Relaxed structures from a DFT study of SiH2SiH2 adsorbed on Si-terminated NbSi2(10-12)

They can include metastable forms and reference structures, such as a clean host or a free molecule. Learned potentials proposed many of the starting structures, and made any amorphous part.

A slab (H4Nb27Si62), relaxed in rev-vdW-DF2 with the first 45 atoms held:
93
Lattice="14.3393 0 0 -4.658 10.7008 0 0 0 25" pbc="T T F"
Si 10.837 1.617 6
Si 6.56 2.243 6.037
Si -0.275 5.184 6
Si 9.787 5.81 6.037
Si 2.952 8.751 6
Si -1.325 9.377 6.037
Si 13.782 0.504 6.487
Si 2.67 4.071 6.487
Si 5.897 7.638 6.487
Nb 8.364 0.541 6.881
Si 4.105 1.081 6.863
Nb 11.592 4.108 6.881
Si 7.332 4.648 6.863
Nb 0.479 7.674 6.881
Si 10.559 8.215 6.863
Nb 0.284 2.986 7.313
Nb 3.511 6.553 7.313
Nb 6.738 10.12 7.313
Nb 1.702 0.082 7.744
Nb 4.929 3.648 7.744
Nb 8.156 7.215 7.744
Si 9.119 3.031 7.763
Si -1.993 6.598 7.763
Si 1.234 10.165 7.763
Si 12.238 1.901 8.138
Si 1.126 5.468 8.138
Si 4.353 9.035 8.138
Si 6.803 2.023 8.588
Si 2.526 2.649 8.626
Si 10.03 5.59 8.588
Si 5.753 6.216 8.626
Si -1.082 9.157 8.588
Si 8.981 9.783 8.626
Si 9.748 0.911 9.076
Si -1.364 4.478 9.076
Si 1.863 8.045 9.076
Nb 4.331 0.947 9.47
Si 0.071 1.487 9.451
Nb 7.558 4.514 9.47
Si 3.298 5.054 9.451
Nb 10.785 8.081 9.47
Si 6.525 8.621 9.451
Nb 10.589 3.393 9.901
Nb -0.523 6.96 9.901
Nb 2.704 10.526 9.901
Nb 12.001 0.495 10.311
Si 5.082 3.422 10.323
Nb 0.895 4.059 10.311
Si 8.298 6.977 10.31
Nb 4.117 7.624 10.307
Si -2.785 10.575 10.341
Si 8.218 2.304 10.706
Si 11.452 5.854 10.699
Si 0.325 9.444 10.743
Si 12.828 3.069 11.184
Si 1.716 6.638 11.168
Si 9.159 9.55 11.176
Si 4.955 10.195 11.172
Si 2.714 2.414 11.252
Si 5.951 5.995 11.255
Si 5.717 1.32 11.7
Si 8.931 4.88 11.708
Si -2.167 8.459 11.758
Nb 0.299 1.394 12.02
Nb 3.533 4.951 12.029
Nb 6.772 8.509 12.034
Si 10.459 1.879 12.208
Si -0.667 5.48 12.221
Si 2.588 9.016 12.193
Nb 6.586 3.768 12.406
Nb 9.784 7.336 12.373
Nb 3.35 0.22 12.509
Nb 11.181 4.419 12.841
Nb 7.973 0.873 12.856
Si 4.385 7.36 12.941
Nb 0.123 8.019 12.92
Si 12.296 0.19 12.958
Si 1.121 3.756 12.963
Si 4.232 2.69 13.155
Si 7.448 6.207 13.196
Si -3.782 9.8 13.183
Si 1.706 6.103 13.536
Si 12.75 2.541 13.573
Si 8.916 3.28 13.594
Si -2.299 6.757 13.614
Si 4.928 9.722 13.568
Si 1.106 10.439 13.582
H 3.3 0.433 14.533
H 0.132 8.41 14.904
Si -2.453 10.079 15.043
Si -1.358 8.031 15.325
H 1.625 0.15 16.185
H -1.126 7.336 16.626

A slab (H4Nb27Si62), relaxed in rev-vdW-DF2 with the first 45 atoms held:
93
Lattice="14.3393 0 0 -4.658 10.7008 0 0 0 25" pbc="T T F"
Si 10.837 1.617 6
Si 6.56 2.243 6.037
Si -0.275 5.184 6
Si 9.787 5.81 6.037
Si 2.952 8.751 6
Si -1.325 9.377 6.037
Si 13.782 0.504 6.487
Si 2.67 4.071 6.487
Si 5.897 7.638 6.487
Nb 8.364 0.541 6.881
Si 4.105 1.081 6.863
Nb 11.592 4.108 6.881
Si 7.332 4.648 6.863
Nb 0.479 7.674 6.881
Si 10.559 8.215 6.863
Nb 0.284 2.986 7.313
Nb 3.511 6.553 7.313
Nb 6.738 10.12 7.313
Nb 1.702 0.082 7.744
Nb 4.929 3.648 7.744
Nb 8.156 7.215 7.744
Si 9.119 3.031 7.763
Si -1.993 6.598 7.763
Si 1.234 10.165 7.763
Si 12.238 1.901 8.138
Si 1.126 5.468 8.138
Si 4.353 9.035 8.138
Si 6.803 2.023 8.588
Si 2.526 2.649 8.626
Si 10.03 5.59 8.588
Si 5.753 6.216 8.626
Si -1.082 9.157 8.588
Si 8.981 9.783 8.626
Si 9.748 0.911 9.076
Si -1.364 4.478 9.076
Si 1.863 8.045 9.076
Nb 4.331 0.947 9.47
Si 0.071 1.487 9.451
Nb 7.558 4.514 9.47
Si 3.298 5.054 9.451
Nb 10.785 8.081 9.47
Si 6.525 8.621 9.451
Nb 10.589 3.393 9.901
Nb -0.523 6.96 9.901
Nb 2.704 10.526 9.901
Nb 12.002 0.491 10.309
Si 5.09 3.446 10.332
Nb 0.894 4.07 10.312
Si 8.321 7.01 10.317
Nb 4.13 7.623 10.313
Si -2.809 10.556 10.313
Si 8.225 2.301 10.745
Si 11.442 5.874 10.705
Si 0.334 9.43 10.707
Si 2.72 2.428 11.208
Si 12.84 3.067 11.168
Si 1.722 6.64 11.188
Si 9.185 9.565 11.247
Si 4.947 10.196 11.162
Si 5.967 5.98 11.31
Si 5.727 1.311 11.624
Si 8.907 4.92 11.728
Si -2.18 8.475 11.715
Nb 0.315 1.383 12.036
Nb 3.528 4.956 12.043
Nb 6.754 8.53 12.038
Si 10.496 1.882 12.178
Si -0.645 5.469 12.211
Si 2.582 9.032 12.232
Nb 3.344 0.224 12.386
Nb 9.821 7.343 12.405
Nb 6.586 3.706 12.515
Si 12.29 0.245 12.946
Nb 11.202 4.459 12.857
Nb 0.079 8.023 12.869
Nb 7.966 0.906 12.968
Si 1.143 3.791 12.956
Si 4.379 7.355 12.954
Si 4.177 2.654 13.193
Si -3.712 9.77 13.219
Si 7.447 6.319 13.283
Si 12.855 2.641 13.571
Si 9.031 3.292 13.569
Si 1.653 6.143 13.587
Si -2.188 6.861 13.594
Si 4.974 9.748 13.56
Si 0.946 10.439 13.565
Si 6.306 2.116 14.582
H 7.863 1.45 14.833
Si 6.726 4.825 14.959
H 5.473 5.227 15.678
H 5.938 2.094 16.035
H 7.828 4.671 15.963

A slab (H4Nb27Si62), relaxed in rev-vdW-DF2 with the first 45 atoms held:
93
Lattice="14.3393 0 0 -4.658 10.7008 0 0 0 25" pbc="T T F"
Si 10.837 1.617 6
Si 6.56 2.243 6.037
Si -0.275 5.184 6
Si 9.787 5.81 6.037
Si 2.952 8.751 6
Si -1.325 9.377 6.037
Si 13.782 0.504 6.487
Si 2.67 4.071 6.487
Si 5.897 7.638 6.487
Nb 8.364 0.541 6.881
Si 4.105 1.081 6.863
Nb 11.592 4.108 6.881
Si 7.332 4.648 6.863
Nb 0.479 7.674 6.881
Si 10.559 8.215 6.863
Nb 0.284 2.986 7.313
Nb 3.511 6.553 7.313
Nb 6.738 10.12 7.313
Nb 1.702 0.082 7.744
Nb 4.929 3.648 7.744
Nb 8.156 7.215 7.744
Si 9.119 3.031 7.763
Si -1.993 6.598 7.763
Si 1.234 10.165 7.763
Si 12.238 1.901 8.138
Si 1.126 5.468 8.138
Si 4.353 9.035 8.138
Si 6.803 2.023 8.588
Si 2.526 2.649 8.626
Si 10.03 5.59 8.588
Si 5.753 6.216 8.626
Si -1.082 9.157 8.588
Si 8.981 9.783 8.626
Si 9.748 0.911 9.076
Si -1.364 4.478 9.076
Si 1.863 8.045 9.076
Nb 4.331 0.947 9.47
Si 0.071 1.487 9.451
Nb 7.558 4.514 9.47
Si 3.298 5.054 9.451
Nb 10.785 8.081 9.47
Si 6.525 8.621 9.451
Nb 10.589 3.393 9.901
Nb -0.523 6.96 9.901
Nb 2.704 10.526 9.901
Nb 12.001 0.496 10.3
Si 5.087 3.427 10.319
Nb 0.894 4.064 10.321
Si 8.307 6.984 10.32
Nb 4.121 7.625 10.307
Si -2.791 10.566 10.33
Si 8.22 2.313 10.708
Si 11.441 5.873 10.714
Si 0.324 9.448 10.728
Si 2.733 2.401 11.205
Si 12.837 3.069 11.185
Si 1.742 6.648 11.219
Si 9.165 9.549 11.195
Si 4.954 10.187 11.155
Si 5.955 5.999 11.26
Si 5.703 1.323 11.72
Si 8.929 4.894 11.717
Si -2.199 8.479 11.686
Nb 0.288 1.368 12.035
Nb 3.545 4.944 12.033
Nb 6.763 8.511 12.031
Si 10.47 1.904 12.202
Si -0.608 5.434 12.243
Si 2.546 9.031 12.187
Nb 6.577 3.767 12.415
Nb 9.797 7.345 12.411
Nb 3.345 0.2 12.502
Nb 7.998 0.9 12.85
Si 12.258 0.218 12.935
Nb 11.192 4.439 12.869
Si 4.38 7.391 12.939
Nb 0.055 8.016 12.866
Si 1.208 3.675 12.953
Si 4.143 2.688 13.184
Si 7.418 6.204 13.219
Si -3.828 9.782 13.2
Si -2.234 6.83 13.527
Si 12.762 2.565 13.58
Si 8.92 3.294 13.601
Si 1.633 5.929 13.601
Si 5.015 9.798 13.553
Si 1.177 10.519 13.687
H 2.96 0.087 14.396
Si -0.698 9.52 14.737
Si 1.065 7.377 15.29
H 2.251 8.057 15.896
H -0.837 9.685 16.215
H 0.216 6.76 16.355

A slab (H4Nb27Si62), relaxed in rev-vdW-DF2 with the first 45 atoms held:
93
Lattice="14.3393 0 0 -4.658 10.7008 0 0 0 25" pbc="T T F"
Si 10.837 1.617 6
Si 6.56 2.243 6.037
Si -0.275 5.184 6
Si 9.787 5.81 6.037
Si 2.952 8.751 6
Si -1.325 9.377 6.037
Si 13.782 0.504 6.487
Si 2.67 4.071 6.487
Si 5.897 7.638 6.487
Nb 8.364 0.541 6.881
Si 4.105 1.081 6.863
Nb 11.592 4.108 6.881
Si 7.332 4.648 6.863
Nb 0.479 7.674 6.881
Si 10.559 8.215 6.863
Nb 0.284 2.986 7.313
Nb 3.511 6.553 7.313
Nb 6.738 10.12 7.313
Nb 1.702 0.082 7.744
Nb 4.929 3.648 7.744
Nb 8.156 7.215 7.744
Si 9.119 3.031 7.763
Si -1.993 6.598 7.763
Si 1.234 10.165 7.763
Si 12.238 1.901 8.138
Si 1.126 5.468 8.138
Si 4.353 9.035 8.138
Si 6.803 2.023 8.588
Si 2.526 2.649 8.626
Si 10.03 5.59 8.588
Si 5.753 6.216 8.626
Si -1.082 9.157 8.588
Si 8.981 9.783 8.626
Si 9.748 0.911 9.076
Si -1.364 4.478 9.076
Si 1.863 8.045 9.076
Nb 4.331 0.947 9.47
Si 0.071 1.487 9.451
Nb 7.558 4.514 9.47
Si 3.298 5.054 9.451
Nb 10.785 8.081 9.47
Si 6.525 8.621 9.451
Nb 10.589 3.393 9.901
Nb -0.523 6.96 9.901
Nb 2.704 10.526 9.901
Nb 12.006 0.483 10.3
Si 5.074 3.421 10.329
Nb 0.889 4.061 10.304
Si 8.329 7.002 10.335
Nb 4.12 7.631 10.305
Si -2.796 10.554 10.331
Si 8.22 2.288 10.719
Si 11.435 5.872 10.724
Si 0.332 9.439 10.708
Si 2.72 2.414 11.228
Si 12.846 3.042 11.153
Si 5.934 5.973 11.226
Si 1.725 6.638 11.174
Si 9.167 9.537 11.244
Si 4.939 10.198 11.174
Si 5.705 1.32 11.718
Si 8.91 4.869 11.695
Si -2.18 8.429 11.73
Nb 0.306 1.377 12.038
Nb 3.52 4.943 12.034
Nb 6.745 8.543 12.024
Si 10.493 1.869 12.178
Si -0.636 5.442 12.178
Si 2.563 9.02 12.209
Nb 3.368 0.191 12.425
Nb 6.565 3.756 12.473
Nb 9.807 7.298 12.518
Si 12.262 0.223 12.943
Nb 7.971 0.859 12.866
Si 1.146 3.798 12.943
Nb 11.185 4.459 12.87
Si 4.387 7.34 12.944
Nb 0.091 8.021 12.859
Si 4.153 2.642 13.212
Si 7.308 6.371 13.23
Si -3.681 9.812 13.162
Si 12.822 2.607 13.56
Si 8.938 3.212 13.64
Si 1.684 6.156 13.573
Si -2.08 6.801 13.624
Si 4.906 9.707 13.576
Si 1.056 10.429 13.623
H 6.073 3.612 14.312
H 9.609 7.296 14.45
Si 9.658 5.613 14.649
Si 7.318 4.715 14.82
H 10.006 5.731 16.104
H 6.811 4.702 16.224

A slab (H4Nb27Si62), relaxed in rev-vdW-DF2 with the first 45 atoms held:
93
Lattice="14.3393 0 0 -4.658 10.7008 0 0 0 25" pbc="T T F"
Si 10.837 1.617 6
Si 6.56 2.243 6.037
Si -0.275 5.184 6
Si 9.787 5.81 6.037
Si 2.952 8.751 6
Si -1.325 9.377 6.037
Si 13.782 0.504 6.487
Si 2.67 4.071 6.487
Si 5.897 7.638 6.487
Nb 8.364 0.541 6.881
Si 4.105 1.081 6.863
Nb 11.592 4.108 6.881
Si 7.332 4.648 6.863
Nb 0.479 7.674 6.881
Si 10.559 8.215 6.863
Nb 0.284 2.986 7.313
Nb 3.511 6.553 7.313
Nb 6.738 10.12 7.313
Nb 1.702 0.082 7.744
Nb 4.929 3.648 7.744
Nb 8.156 7.215 7.744
Si 9.119 3.031 7.763
Si -1.993 6.598 7.763
Si 1.234 10.165 7.763
Si 12.238 1.901 8.138
Si 1.126 5.468 8.138
Si 4.353 9.035 8.138
Si 6.803 2.023 8.588
Si 2.526 2.649 8.626
Si 10.03 5.59 8.588
Si 5.753 6.216 8.626
Si -1.082 9.157 8.588
Si 8.981 9.783 8.626
Si 9.748 0.911 9.076
Si -1.364 4.478 9.076
Si 1.863 8.045 9.076
Nb 4.331 0.947 9.47
Si 0.071 1.487 9.451
Nb 7.558 4.514 9.47
Si 3.298 5.054 9.451
Nb 10.785 8.081 9.47
Si 6.525 8.621 9.451
Nb 10.589 3.393 9.901
Nb -0.523 6.96 9.901
Nb 2.704 10.526 9.901
Nb 12.005 0.49 10.306
Si 5.097 3.435 10.341
Nb 0.89 4.068 10.31
Si 8.319 7.005 10.319
Nb 4.127 7.621 10.31
Si -2.805 10.554 10.321
Si 8.223 2.304 10.72
Si 11.442 5.875 10.708
Si 0.334 9.434 10.711
Si 2.709 2.421 11.191
Si 12.839 3.068 11.17
Si 1.716 6.644 11.189
Si 4.951 10.19 11.17
Si 5.958 5.969 11.286
Si 9.179 9.561 11.254
Si 5.705 1.315 11.653
Si 8.901 4.9 11.744
Si -2.183 8.465 11.718
Nb 0.311 1.382 12.035
Nb 3.52 4.961 12.034
Nb 6.751 8.523 12.037
Si 10.489 1.871 12.167
Si -0.648 5.469 12.21
Si 2.586 9.023 12.225
Nb 3.345 0.218 12.407
Nb 9.812 7.333 12.408
Nb 6.598 3.704 12.52
Si 12.282 0.232 12.949
Nb 7.933 0.902 12.886
Nb 11.204 4.456 12.857
Nb 0.075 8.012 12.868
Si 1.153 3.786 12.95
Si 4.388 7.361 12.951
Si 4.095 2.669 13.163
Si 7.408 6.292 13.247
Si -3.699 9.774 13.214
Si 12.842 2.622 13.569
Si 9.048 3.247 13.572
Si 1.652 6.136 13.585
Si -2.197 6.858 13.598
Si 4.927 9.766 13.579
Si 1.007 10.404 13.555
Si 6.526 2.295 14.835
Si 6.713 4.836 15.02
H 5.241 1.98 15.561
H 5.467 5.289 15.716
H 7.595 2.118 15.887
H 7.882 4.924 15.952
